Relaxed structures from a DFT study of an adlayer of atomic H on Ni/Si-terminated NiSi(111)

They can include metastable forms and reference structures, such as a clean host or a free molecule. Learned potentials proposed many of the starting structures, and made any amorphous part.

A slab (H15Ni42Si48), relaxed in rev-vdW-DF2 with the first 51 atoms held:
105
Lattice="12.2077 0 0 -3.6401 9.4845 0 0 0 22.5" pbc="T T F"
Si 10.925 0.632 6
Si 5.643 3.794 6
Si 0.36 6.955 6
Ni 10.224 2.833 6.214
Ni 4.942 5.995 6.214
Ni -0.341 9.156 6.214
Si 5.426 0.475 6.349
Si 0.144 3.637 6.349
Si 7.069 6.798 6.349
Si 1.746 1.488 6.425
Si 8.671 4.65 6.425
Si 3.389 7.811 6.425
Ni 3.874 2.291 6.56
Ni -1.409 5.453 6.56
Ni 5.516 8.614 6.56
Si 8.455 1.331 6.774
Si 3.172 4.492 6.774
Si -2.11 7.654 6.774
Ni 6.365 2.25 7.511
Ni 1.083 5.412 7.511
Ni 8.008 8.573 7.511
Ni -0.119 1.743 7.78
Ni 6.806 4.905 7.78
Ni 1.523 8.066 7.78
Si 9.998 2.662 8.517
Si 4.716 5.824 8.517
Si -0.567 8.985 8.517
Ni 2.372 1.702 8.731
Ni 9.297 4.863 8.731
Ni 4.015 8.025 8.731
Si 6.102 0.357 8.942
Si 4.499 2.505 8.866
Si 0.82 3.518 8.942
Si -0.783 5.667 8.866
Si 7.745 6.68 8.942
Si 6.142 8.828 8.866
Ni 8.229 1.16 9.077
Ni 2.947 4.321 9.077
Ni -2.336 7.483 9.077
Si 0.603 0.2 9.291
Si 7.528 3.361 9.291
Si 2.246 6.522 9.291
Ni 10.721 1.119 10.028
Ni 5.438 4.28 10.028
Ni 0.156 7.441 10.028
Ni 4.236 0.612 10.297
Ni -1.046 3.773 10.297
Ni 5.879 6.934 10.297
Si 2.147 1.531 11.033
Si 9.072 4.692 11.033
Si 3.789 7.854 11.033
Ni 6.731 0.589 11.262
Ni 1.449 3.751 11.262
Ni 8.374 6.913 11.262
Si 8.869 1.361 11.431
Si 5.201 2.379 11.423
Si 3.587 4.522 11.431
Si -0.081 5.541 11.424
Si -1.696 7.684 11.431
Si 6.844 8.702 11.424
Ni 0.427 0.015 11.585
Ni 7.352 3.177 11.586
Ni 2.07 6.337 11.585
Si -0.325 2.235 11.742
Si 6.6 5.397 11.742
Si 1.317 8.558 11.742
Ni 9.702 3.121 12.673
Ni 4.42 6.282 12.673
Ni -0.863 9.444 12.673
Ni 3.341 2.587 12.806
Ni -1.941 5.749 12.806
Ni 4.984 8.911 12.806
Si 6.568 0.18 13.581
Ni 5.875 2.491 13.645
Si 1.285 3.343 13.58
Ni 0.592 5.653 13.646
Si 8.211 6.504 13.58
Ni 7.517 8.814 13.646
Si 1.019 0.489 14.041
Ni -0.571 2.034 13.957
Si 7.944 3.65 14.041
Ni 6.355 5.195 13.956
Si 2.662 6.811 14.041
Ni 1.072 8.357 13.957
Si 9.628 1.086 14.08
Si 4.345 4.247 14.079
Si -0.938 7.409 14.08
Si 4.095 1.043 14.329
Si -1.188 4.205 14.33
Si 5.738 7.366 14.329
H 6.818 1.609 14.567
H 1.536 4.771 14.567
H 8.461 7.931 14.567
H 8.902 1.248 15.381
H 11.353 2.025 15.435
H 3.619 4.409 15.38
H 6.071 5.185 15.435
H -1.663 7.571 15.381
H 0.789 8.351 15.435
H 1.492 0.368 15.466
H 8.417 3.529 15.466
H 3.135 6.69 15.466
H 3.749 1.346 15.757
H -1.534 4.506 15.758
H 5.392 7.667 15.757

A slab (H18Ni42Si48), relaxed in rev-vdW-DF2 with the first 51 atoms held:
108
Lattice="12.2077 0 0 -3.6401 9.4845 0 0 0 22.5" pbc="T T F"
Si 10.925 0.632 6
Si 5.643 3.794 6
Si 0.36 6.955 6
Ni 10.224 2.833 6.214
Ni 4.942 5.995 6.214
Ni -0.341 9.156 6.214
Si 5.426 0.475 6.349
Si 0.144 3.637 6.349
Si 7.069 6.798 6.349
Si 1.746 1.488 6.425
Si 8.671 4.65 6.425
Si 3.389 7.811 6.425
Ni 3.874 2.291 6.56
Ni -1.409 5.453 6.56
Ni 5.516 8.614 6.56
Si 8.455 1.331 6.774
Si 3.172 4.492 6.774
Si -2.11 7.654 6.774
Ni 6.365 2.25 7.511
Ni 1.083 5.412 7.511
Ni 8.008 8.573 7.511
Ni -0.119 1.743 7.78
Ni 6.806 4.905 7.78
Ni 1.523 8.066 7.78
Si 9.998 2.662 8.517
Si 4.716 5.824 8.517
Si -0.567 8.985 8.517
Ni 2.372 1.702 8.731
Ni 9.297 4.863 8.731
Ni 4.015 8.025 8.731
Si 6.102 0.357 8.942
Si 4.499 2.505 8.866
Si 0.82 3.518 8.942
Si -0.783 5.667 8.866
Si 7.745 6.68 8.942
Si 6.142 8.828 8.866
Ni 8.229 1.16 9.077
Ni 2.947 4.321 9.077
Ni -2.336 7.483 9.077
Si 0.603 0.2 9.291
Si 7.528 3.361 9.291
Si 2.246 6.522 9.291
Ni 10.721 1.119 10.028
Ni 5.438 4.28 10.028
Ni 0.156 7.441 10.028
Ni 4.236 0.612 10.297
Ni -1.046 3.773 10.297
Ni 5.879 6.934 10.297
Si 2.147 1.531 11.033
Si 9.072 4.692 11.033
Si 3.789 7.854 11.033
Ni 6.735 0.593 11.241
Ni 1.452 3.754 11.241
Ni 8.377 6.915 11.242
Si 8.875 1.376 11.434
Si 5.183 2.397 11.415
Si 3.592 4.537 11.434
Si -0.1 5.558 11.415
Si -1.69 7.698 11.434
Si 6.825 8.72 11.415
Ni 0.425 0.006 11.572
Ni 7.35 3.168 11.572
Ni 2.067 6.329 11.572
Si -0.323 2.21 11.715
Si 6.602 5.372 11.715
Si 1.319 8.533 11.715
Ni 9.699 3.135 12.72
Ni 4.416 6.296 12.72
Ni -0.866 9.457 12.72
Ni 3.369 2.607 12.864
Ni -1.914 5.768 12.864
Ni 5.012 8.93 12.864
Si 6.413 0.247 13.471
Si 1.13 3.409 13.471
Si 8.055 6.57 13.472
Ni 5.886 2.474 13.647
Ni 0.604 5.635 13.647
Ni 7.529 8.797 13.647
Ni -0.542 1.992 13.923
Ni 6.383 5.153 13.923
Ni 1.101 8.315 13.923
Si 0.997 0.375 14.144
Si 9.676 1.147 14.098
Si 7.922 3.537 14.144
Si 4.393 4.309 14.098
Si 2.64 6.698 14.145
Si -0.889 7.47 14.098
H 2.472 2.888 14.218
H 9.397 6.05 14.219
H 4.115 9.213 14.218
Si 4.144 1.002 14.351
Si -1.138 4.163 14.351
Si 5.787 7.325 14.351
H 6.917 2.176 14.767
H 1.635 5.338 14.768
H 8.56 8.498 14.767
H 8.925 1.245 15.391
H 11.31 1.889 15.388
H 3.641 4.406 15.391
H 6.024 5.048 15.387
H -1.64 7.567 15.391
H 0.744 8.212 15.388
H 1.52 0.483 15.555
H 8.445 3.646 15.555
H 3.162 6.808 15.556
H 3.815 1.254 15.79
H -1.468 4.415 15.79
H 5.458 7.577 15.791

A slab (H18Ni42Si48), relaxed in rev-vdW-DF2 with the first 51 atoms held:
108
Lattice="12.2077 0 0 -3.6401 9.4845 0 0 0 22.5" pbc="T T F"
Si 10.925 0.632 6
Si 5.643 3.794 6
Si 0.36 6.955 6
Ni 10.224 2.833 6.214
Ni 4.942 5.995 6.214
Ni -0.341 9.156 6.214
Si 5.426 0.475 6.349
Si 0.144 3.637 6.349
Si 7.069 6.798 6.349
Si 1.746 1.488 6.425
Si 8.671 4.65 6.425
Si 3.389 7.811 6.425
Ni 3.874 2.291 6.56
Ni -1.409 5.453 6.56
Ni 5.516 8.614 6.56
Si 8.455 1.331 6.774
Si 3.172 4.492 6.774
Si -2.11 7.654 6.774
Ni 6.365 2.25 7.511
Ni 1.083 5.412 7.511
Ni 8.008 8.573 7.511
Ni -0.119 1.743 7.78
Ni 6.806 4.905 7.78
Ni 1.523 8.066 7.78
Si 9.998 2.662 8.517
Si 4.716 5.824 8.517
Si -0.567 8.985 8.517
Ni 2.372 1.702 8.731
Ni 9.297 4.863 8.731
Ni 4.015 8.025 8.731
Si 6.102 0.357 8.942
Si 4.499 2.505 8.866
Si 0.82 3.518 8.942
Si -0.783 5.667 8.866
Si 7.745 6.68 8.942
Si 6.142 8.828 8.866
Ni 8.229 1.16 9.077
Ni 2.947 4.321 9.077
Ni -2.336 7.483 9.077
Si 0.603 0.2 9.291
Si 7.528 3.361 9.291
Si 2.246 6.522 9.291
Ni 10.721 1.119 10.028
Ni 5.438 4.28 10.028
Ni 0.156 7.441 10.028
Ni 4.236 0.612 10.297
Ni -1.046 3.773 10.297
Ni 5.879 6.934 10.297
Si 2.147 1.531 11.033
Si 9.072 4.692 11.033
Si 3.789 7.854 11.033
Ni 6.734 0.592 11.242
Ni 1.452 3.754 11.242
Ni 8.377 6.915 11.241
Si 8.875 1.375 11.434
Si 5.182 2.397 11.415
Si 3.592 4.537 11.434
Si -0.1 5.558 11.415
Si -1.69 7.698 11.434
Si 6.825 8.72 11.415
Ni 0.425 0.006 11.572
Ni 7.349 3.168 11.572
Ni 2.067 6.329 11.572
Si -0.323 2.21 11.716
Si 6.602 5.372 11.715
Si 1.319 8.533 11.715
Ni 9.698 3.135 12.72
Ni 4.416 6.296 12.719
Ni -0.867 9.458 12.72
Ni 3.368 2.608 12.864
Ni -1.914 5.769 12.863
Ni 5.011 8.93 12.864
Si 6.412 0.246 13.472
Si 1.13 3.407 13.472
Si 8.055 6.57 13.471
Ni 5.886 2.473 13.647
Ni 0.603 5.634 13.646
Ni 7.528 8.796 13.646
Ni -0.543 1.992 13.923
Ni 6.382 5.153 13.922
Ni 1.1 8.314 13.923
Si 0.996 0.375 14.143
Si 9.675 1.148 14.099
Si 7.921 3.536 14.144
Si 4.393 4.309 14.098
Si 2.639 6.697 14.143
Si -0.889 7.47 14.099
H 2.471 2.886 14.219
H 9.396 6.048 14.218
H 4.115 9.21 14.219
Si -1.139 4.163 14.35
Si 5.787 7.324 14.35
Si 4.144 1.001 14.35
H 6.911 2.182 14.775
H 1.63 5.339 14.771
H 8.553 8.502 14.772
H 8.921 1.244 15.389
H 11.3 1.881 15.386
H 3.639 4.406 15.389
H 6.023 5.047 15.386
H -1.645 7.566 15.389
H 0.736 8.203 15.386
H 1.515 0.478 15.556
H 8.442 3.648 15.555
H 3.157 6.8 15.556
H 3.816 1.252 15.79
H -1.468 4.415 15.789
H 5.458 7.575 15.79

A slab (H18Ni42Si48), relaxed in rev-vdW-DF2 with the first 51 atoms held:
108
Lattice="12.2077 0 0 -3.6401 9.4845 0 0 0 22.5" pbc="T T F"
Si 10.925 0.632 6
Si 5.643 3.794 6
Si 0.36 6.955 6
Ni 10.224 2.833 6.214
Ni 4.942 5.995 6.214
Ni -0.341 9.156 6.214
Si 5.426 0.475 6.349
Si 0.144 3.637 6.349
Si 7.069 6.798 6.349
Si 1.746 1.488 6.425
Si 8.671 4.65 6.425
Si 3.389 7.811 6.425
Ni 3.874 2.291 6.56
Ni -1.409 5.453 6.56
Ni 5.516 8.614 6.56
Si 8.455 1.331 6.774
Si 3.172 4.492 6.774
Si -2.11 7.654 6.774
Ni 6.365 2.25 7.511
Ni 1.083 5.412 7.511
Ni 8.008 8.573 7.511
Ni -0.119 1.743 7.78
Ni 6.806 4.905 7.78
Ni 1.523 8.066 7.78
Si 9.998 2.662 8.517
Si 4.716 5.824 8.517
Si -0.567 8.985 8.517
Ni 2.372 1.702 8.731
Ni 9.297 4.863 8.731
Ni 4.015 8.025 8.731
Si 6.102 0.357 8.942
Si 4.499 2.505 8.866
Si 0.82 3.518 8.942
Si -0.783 5.667 8.866
Si 7.745 6.68 8.942
Si 6.142 8.828 8.866
Ni 8.229 1.16 9.077
Ni 2.947 4.321 9.077
Ni -2.336 7.483 9.077
Si 0.603 0.2 9.291
Si 7.528 3.361 9.291
Si 2.246 6.522 9.291
Ni 10.721 1.119 10.028
Ni 5.438 4.28 10.028
Ni 0.156 7.441 10.028
Ni 4.236 0.612 10.297
Ni -1.046 3.773 10.297
Ni 5.879 6.934 10.297
Si 2.147 1.531 11.033
Si 9.072 4.692 11.033
Si 3.789 7.854 11.033
Ni 6.732 0.579 11.229
Ni 8.368 6.91 11.205
Ni 1.463 3.758 11.253
Si 8.872 1.374 11.414
Si 5.16 2.399 11.4
Si -0.1 5.557 11.413
Si -1.699 7.699 11.426
Si 6.811 8.729 11.429
Si 3.6 4.567 11.452
Ni 0.415 0.004 11.568
Ni 7.322 3.17 11.566
Ni 2.055 6.334 11.562
Si -0.316 2.211 11.723
Si 1.306 8.526 11.716
Si 6.599 5.378 11.779
Ni 9.736 3.125 12.687
Ni 4.424 6.327 12.74
Ni -0.877 9.457 12.717
Ni 3.351 2.625 12.848
Ni -1.931 5.772 12.833
Ni 4.996 8.982 12.892
Si 8.043 6.709 13.427
Si 6.385 0.219 13.461
Si 1.128 3.428 13.486
Ni 5.812 2.444 13.608
Ni 0.587 5.641 13.654
Ni 7.52 8.887 13.666
Ni -0.542 2.03 13.938
Si 7.863 3.361 13.861
Ni 1.09 8.288 13.927
Si 4.416 4.349 14.127
Ni 6.464 5.198 14.065
Si -0.912 7.471 14.08
Si 0.995 0.41 14.156
Si 9.675 1.193 14.172
H 2.463 2.892 14.217
H 9.316 6.05 14.158
Si 2.651 6.69 14.172
H 4.118 9.297 14.241
Si 4.125 0.992 14.34
Si -1.182 4.187 14.35
Si 5.784 7.392 14.363
H 1.655 5.278 14.72
H 6.903 2.301 14.78
H 8.488 8.62 14.85
H 7.718 4.585 14.932
H 11.382 1.982 15.418
H 3.578 4.4 15.368
H 5.659 5.02 15.361
H -1.688 7.56 15.359
H 0.706 8.178 15.384
H 8.982 1.272 15.5
H 1.543 0.499 15.558
H 3.119 6.791 15.603
H 3.799 1.237 15.782
H -1.608 4.438 15.767
H 5.465 7.635 15.808

A slab (H18Ni42Si48), relaxed in rev-vdW-DF2 with the first 51 atoms held:
108
Lattice="12.2077 0 0 -3.6401 9.4845 0 0 0 22.5" pbc="T T F"
Si 10.925 0.632 6
Si 5.643 3.794 6
Si 0.36 6.955 6
Ni 10.224 2.833 6.214
Ni 4.942 5.995 6.214
Ni -0.341 9.156 6.214
Si 5.426 0.475 6.349
Si 0.144 3.637 6.349
Si 7.069 6.798 6.349
Si 1.746 1.488 6.425
Si 8.671 4.65 6.425
Si 3.389 7.811 6.425
Ni 3.874 2.291 6.56
Ni -1.409 5.453 6.56
Ni 5.516 8.614 6.56
Si 8.455 1.331 6.774
Si 3.172 4.492 6.774
Si -2.11 7.654 6.774
Ni 6.365 2.25 7.511
Ni 1.083 5.412 7.511
Ni 8.008 8.573 7.511
Ni -0.119 1.743 7.78
Ni 6.806 4.905 7.78
Ni 1.523 8.066 7.78
Si 9.998 2.662 8.517
Si 4.716 5.824 8.517
Si -0.567 8.985 8.517
Ni 2.372 1.702 8.731
Ni 9.297 4.863 8.731
Ni 4.015 8.025 8.731
Si 6.102 0.357 8.942
Si 4.499 2.505 8.866
Si 0.82 3.518 8.942
Si -0.783 5.667 8.866
Si 7.745 6.68 8.942
Si 6.142 8.828 8.866
Ni 8.229 1.16 9.077
Ni 2.947 4.321 9.077
Ni -2.336 7.483 9.077
Si 0.603 0.2 9.291
Si 7.528 3.361 9.291
Si 2.246 6.522 9.291
Ni 10.721 1.119 10.028
Ni 5.438 4.28 10.028
Ni 0.156 7.441 10.028
Ni 4.236 0.612 10.297
Ni -1.046 3.773 10.297
Ni 5.879 6.934 10.297
Si 2.147 1.531 11.033
Si 9.072 4.692 11.033
Si 3.789 7.854 11.033
Ni 6.715 0.578 11.337
Ni 1.434 3.74 11.341
Ni 8.358 6.901 11.339
Si 8.859 1.322 11.429
Si 5.202 2.386 11.388
Si 3.577 4.484 11.429
Si -0.081 5.548 11.388
Si -1.706 7.645 11.429
Si 6.843 8.709 11.388
Ni 0.428 0.005 11.576
Ni 7.354 3.166 11.576
Ni 2.071 6.328 11.577
Si -0.304 2.212 11.704
Si 6.622 5.374 11.703
Si 1.339 8.536 11.704
Ni 9.696 3.075 12.65
Ni 4.413 6.236 12.651
Ni -0.87 9.398 12.652
Ni 3.339 2.545 12.781
Ni -1.944 5.708 12.781
Ni 4.979 8.87 12.783
Ni 5.883 2.366 13.574
Ni 0.601 5.528 13.574
Ni 7.525 8.69 13.574
Ni -0.606 1.876 13.846
Ni 6.32 5.038 13.846
Ni 1.038 8.199 13.846
Si 6.578 0.057 13.925
Si 1.292 3.219 13.919
Si 8.219 6.382 13.921
Si 1.001 0.348 14.059
Si 9.615 1.024 14.095
Si 7.927 3.511 14.057
Si 4.335 4.184 14.096
Si 2.644 6.67 14.059
Si -0.949 7.346 14.095
Si 4.154 0.942 14.255
Si -1.13 4.104 14.255
Si 5.795 7.266 14.255
H 6.959 2.097 14.645
H 1.676 5.256 14.645
H 8.599 8.419 14.646
H 11.085 1.557 15.255
H 5.806 4.723 15.255
H 0.523 7.882 15.255
H 8.847 1.158 15.373
H 1.748 3.152 15.359
H 3.567 4.315 15.374
H 8.671 6.316 15.362
H -1.717 7.478 15.374
H 3.385 9.479 15.368
H 1.515 0.399 15.475
H 8.441 3.563 15.473
H 3.158 6.722 15.474
H 3.777 1.122 15.697
H -1.508 4.284 15.697
H 5.418 7.446 15.697

A slab (H21Ni42Si48), relaxed in rev-vdW-DF2 with the first 51 atoms held:
111
Lattice="12.2077 0 0 -3.6401 9.4845 0 0 0 22.5" pbc="T T F"
Si 10.925 0.632 6
Si 5.643 3.794 6
Si 0.36 6.955 6
Ni 10.224 2.833 6.214
Ni 4.942 5.995 6.214
Ni -0.341 9.156 6.214
Si 5.426 0.475 6.349
Si 0.144 3.637 6.349
Si 7.069 6.798 6.349
Si 1.746 1.488 6.425
Si 8.671 4.65 6.425
Si 3.389 7.811 6.425
Ni 3.874 2.291 6.56
Ni -1.409 5.453 6.56
Ni 5.516 8.614 6.56
Si 8.455 1.331 6.774
Si 3.172 4.492 6.774
Si -2.11 7.654 6.774
Ni 6.365 2.25 7.511
Ni 1.083 5.412 7.511
Ni 8.008 8.573 7.511
Ni -0.119 1.743 7.78
Ni 6.806 4.905 7.78
Ni 1.523 8.066 7.78
Si 9.998 2.662 8.517
Si 4.716 5.824 8.517
Si -0.567 8.985 8.517
Ni 2.372 1.702 8.731
Ni 9.297 4.863 8.731
Ni 4.015 8.025 8.731
Si 6.102 0.357 8.942
Si 4.499 2.505 8.866
Si 0.82 3.518 8.942
Si -0.783 5.667 8.866
Si 7.745 6.68 8.942
Si 6.142 8.828 8.866
Ni 8.229 1.16 9.077
Ni 2.947 4.321 9.077
Ni -2.336 7.483 9.077
Si 0.603 0.2 9.291
Si 7.528 3.361 9.291
Si 2.246 6.522 9.291
Ni 10.721 1.119 10.028
Ni 5.438 4.28 10.028
Ni 0.156 7.441 10.028
Ni 4.236 0.612 10.297
Ni -1.046 3.773 10.297
Ni 5.879 6.934 10.297
Si 2.147 1.531 11.033
Si 9.072 4.692 11.033
Si 3.789 7.854 11.033
Ni 6.725 0.584 11.358
Si 8.87 1.364 11.403
Si 5.2 2.391 11.384
Ni 1.442 3.745 11.359
Si 3.588 4.525 11.403
Si -0.082 5.553 11.384
Ni 8.367 6.907 11.359
Si -1.695 7.687 11.403
Si 6.843 8.714 11.383
Ni 0.427 0.003 11.598
Ni 7.352 3.164 11.598
Ni 2.07 6.326 11.599
Si -0.313 2.218 11.735
Si 6.612 5.379 11.735
Si 1.33 8.541 11.735
Ni 9.643 3.104 12.74
Ni 4.361 6.266 12.739
Ni -0.922 9.428 12.74
Ni 3.349 2.599 12.783
Ni -1.933 5.762 12.782
Ni 4.992 8.924 12.783
H 2.551 1.43 13.589
Ni 5.824 2.425 13.607
H 9.477 4.591 13.589
Ni 0.542 5.587 13.607
H 4.196 7.752 13.588
Ni 7.467 8.749 13.607
Si 6.556 0.133 13.852
Ni -0.632 1.961 13.9
Si 1.273 3.294 13.852
Ni 6.293 5.122 13.899
Si 8.198 6.456 13.852
Ni 1.011 8.283 13.899
Si 9.586 1.084 14.136
Si 4.304 4.246 14.135
Si -0.979 7.407 14.134
Si 0.846 0.297 14.158
Si 7.771 3.458 14.158
Si 2.49 6.619 14.157
Si 4.213 0.987 14.347
Si -1.069 4.149 14.348
Si 5.856 7.311 14.347
H 6.637 2.279 14.896
H 1.356 5.441 14.895
H 8.279 8.602 14.897
H 7.029 0.078 15.284
H 11.143 1.73 15.341
H 1.747 3.241 15.284
H 5.863 4.893 15.341
H 8.672 6.402 15.284
H 0.587 8.057 15.342
H 8.85 1.172 15.438
H 3.568 4.335 15.438
H -1.712 7.495 15.438
H 1.432 0.386 15.542
H 8.358 3.548 15.541
H 3.076 6.712 15.54
H 3.692 1.237 15.727
H -1.591 4.399 15.727
H 5.333 7.56 15.727

A slab (H21Ni42Si48), relaxed in rev-vdW-DF2 with the first 51 atoms held:
111
Lattice="12.2077 0 0 -3.6401 9.4845 0 0 0 22.5" pbc="T T F"
Si 10.925 0.632 6
Si 5.643 3.794 6
Si 0.36 6.955 6
Ni 10.224 2.833 6.214
Ni 4.942 5.995 6.214
Ni -0.341 9.156 6.214
Si 5.426 0.475 6.349
Si 0.144 3.637 6.349
Si 7.069 6.798 6.349
Si 1.746 1.488 6.425
Si 8.671 4.65 6.425
Si 3.389 7.811 6.425
Ni 3.874 2.291 6.56
Ni -1.409 5.453 6.56
Ni 5.516 8.614 6.56
Si 8.455 1.331 6.774
Si 3.172 4.492 6.774
Si -2.11 7.654 6.774
Ni 6.365 2.25 7.511
Ni 1.083 5.412 7.511
Ni 8.008 8.573 7.511
Ni -0.119 1.743 7.78
Ni 6.806 4.905 7.78
Ni 1.523 8.066 7.78
Si 9.998 2.662 8.517
Si 4.716 5.824 8.517
Si -0.567 8.985 8.517
Ni 2.372 1.702 8.731
Ni 9.297 4.863 8.731
Ni 4.015 8.025 8.731
Si 6.102 0.357 8.942
Si 4.499 2.505 8.866
Si 0.82 3.518 8.942
Si -0.783 5.667 8.866
Si 7.745 6.68 8.942
Si 6.142 8.828 8.866
Ni 8.229 1.16 9.077
Ni 2.947 4.321 9.077
Ni -2.336 7.483 9.077
Si 0.603 0.2 9.291
Si 7.528 3.361 9.291
Si 2.246 6.522 9.291
Ni 10.721 1.119 10.028
Ni 5.438 4.28 10.028
Ni 0.156 7.441 10.028
Ni 4.236 0.612 10.297
Ni -1.046 3.773 10.297
Ni 5.879 6.934 10.297
Si 2.147 1.531 11.033
Si 9.072 4.692 11.033
Si 3.789 7.854 11.033
Ni 8.36 6.905 11.346
Ni 6.73 0.594 11.36
Si 8.875 1.36 11.405
Si 5.188 2.392 11.391
Ni 1.435 3.748 11.37
Si 3.578 4.521 11.412
Si -0.085 5.551 11.383
Si -1.709 7.665 11.385
Si 6.849 8.716 11.384
Ni 0.429 0.014 11.594
Ni 7.353 3.162 11.592
Ni 2.07 6.33 11.609
Si -0.315 2.226 11.734
Si 6.616 5.376 11.737
Si 1.355 8.543 11.707
Ni -0.863 9.391 12.635
Ni 9.638 3.099 12.742
Ni 4.38 6.265 12.729
Ni 3.345 2.578 12.809
Ni -1.943 5.757 12.782
Ni 5.004 8.921 12.786
Ni 5.839 2.405 13.595
H 9.456 4.591 13.581
Ni 0.551 5.561 13.593
H 4.214 7.75 13.588
Ni 7.505 8.757 13.598
Si 6.555 0.129 13.856
Ni -0.633 1.944 13.894
Si 1.226 3.296 13.949
Ni 6.314 5.136 13.905
Si 8.216 6.468 13.881
Ni 1.042 8.242 13.853
Si 0.95 0.346 14.051
H 2.547 2.178 14.057
Si 4.343 4.251 14.106
Si -0.958 7.409 14.094
Si 9.591 1.076 14.154
Si 7.766 3.442 14.167
Si 2.507 6.592 14.161
Si 4.165 0.94 14.269
Si -1.102 4.151 14.337
Si 5.882 7.33 14.347
H 8.469 8.577 14.782
H 6.607 2.272 14.912
H 1.319 5.511 14.919
H 7.029 0.063 15.286
H 11.077 1.636 15.312
H 5.808 4.887 15.328
H 8.69 6.406 15.314
H 0.566 8.015 15.284
H 1.528 0.448 15.44
H 8.825 1.172 15.437
H 1.592 3.372 15.414
H 3.522 4.302 15.361
H -1.696 7.531 15.393
H 3.099 6.69 15.543
H 8.346 3.538 15.553
H 3.753 1.146 15.695
H -1.609 4.38 15.726
H 5.353 7.572 15.726

A slab (H21Ni42Si48), relaxed in rev-vdW-DF2 with the first 51 atoms held:
111
Lattice="12.2077 0 0 -3.6401 9.4845 0 0 0 22.5" pbc="T T F"
Si 10.925 0.632 6
Si 5.643 3.794 6
Si 0.36 6.955 6
Ni 10.224 2.833 6.214
Ni 4.942 5.995 6.214
Ni -0.341 9.156 6.214
Si 5.426 0.475 6.349
Si 0.144 3.637 6.349
Si 7.069 6.798 6.349
Si 1.746 1.488 6.425
Si 8.671 4.65 6.425
Si 3.389 7.811 6.425
Ni 3.874 2.291 6.56
Ni -1.409 5.453 6.56
Ni 5.516 8.614 6.56
Si 8.455 1.331 6.774
Si 3.172 4.492 6.774
Si -2.11 7.654 6.774
Ni 6.365 2.25 7.511
Ni 1.083 5.412 7.511
Ni 8.008 8.573 7.511
Ni -0.119 1.743 7.78
Ni 6.806 4.905 7.78
Ni 1.523 8.066 7.78
Si 9.998 2.662 8.517
Si 4.716 5.824 8.517
Si -0.567 8.985 8.517
Ni 2.372 1.702 8.731
Ni 9.297 4.863 8.731
Ni 4.015 8.025 8.731
Si 6.102 0.357 8.942
Si 4.499 2.505 8.866
Si 0.82 3.518 8.942
Si -0.783 5.667 8.866
Si 7.745 6.68 8.942
Si 6.142 8.828 8.866
Ni 8.229 1.16 9.077
Ni 2.947 4.321 9.077
Ni -2.336 7.483 9.077
Si 0.603 0.2 9.291
Si 7.528 3.361 9.291
Si 2.246 6.522 9.291
Ni 10.721 1.119 10.028
Ni 5.438 4.28 10.028
Ni 0.156 7.441 10.028
Ni 4.236 0.612 10.297
Ni -1.046 3.773 10.297
Ni 5.879 6.934 10.297
Si 2.147 1.531 11.033
Si 9.072 4.692 11.033
Si 3.789 7.854 11.033
Ni 6.716 0.582 11.349
Si 8.855 1.341 11.385
Si 5.205 2.394 11.384
Ni 1.445 3.754 11.359
Si 3.591 4.52 11.404
Si -0.096 5.554 11.39
Ni 8.361 6.911 11.368
Si -1.703 7.684 11.412
Si 6.84 8.713 11.383
Ni 0.427 0.008 11.609
Ni 7.354 3.175 11.594
Ni 2.07 6.323 11.59
Si -0.29 2.22 11.709
Si 6.612 5.387 11.733
Si 1.332 8.537 11.739
Ni 9.701 3.068 12.635
Ni 4.354 6.259 12.742
Ni -0.904 9.428 12.73
Ni 3.36 2.6 12.787
Ni -1.938 5.74 12.807
Ni 4.98 8.918 12.78
H 2.57 1.428 13.59
Ni 5.861 2.434 13.598
Ni 0.556 5.568 13.593
H 4.173 7.752 13.582
Ni 7.475 8.724 13.593
Si 6.569 0.146 13.879
Ni -0.601 1.921 13.856
Si 1.274 3.29 13.857
Ni 6.293 5.106 13.893
Si 8.153 6.457 13.944
Ni 1.029 8.298 13.908
H 9.465 5.329 14.049
Si 9.605 1.087 14.092
Si 7.873 3.506 14.052
Si -0.943 7.413 14.107
Si 0.863 0.269 14.164
Si 4.309 4.238 14.154
Si 2.483 6.605 14.166
Si 4.237 1.007 14.348
Si -1.116 4.103 14.267
Si 5.824 7.311 14.336
H 6.821 2.254 14.784
H 1.331 5.43 14.906
H 8.242 8.673 14.92
H 7.049 0.082 15.309
H 11.141 1.7 15.291
H 1.745 3.226 15.288
H 5.8 4.802 15.312
H 0.525 8.05 15.331
H 8.867 1.205 15.392
H 8.449 3.61 15.442
H 3.546 4.335 15.44
H 8.518 6.532 15.41
H -1.76 7.459 15.363
H 1.454 0.367 15.545
H 3.062 6.699 15.552
H 3.709 1.251 15.727
H -1.53 4.314 15.693
H 5.316 7.54 15.724
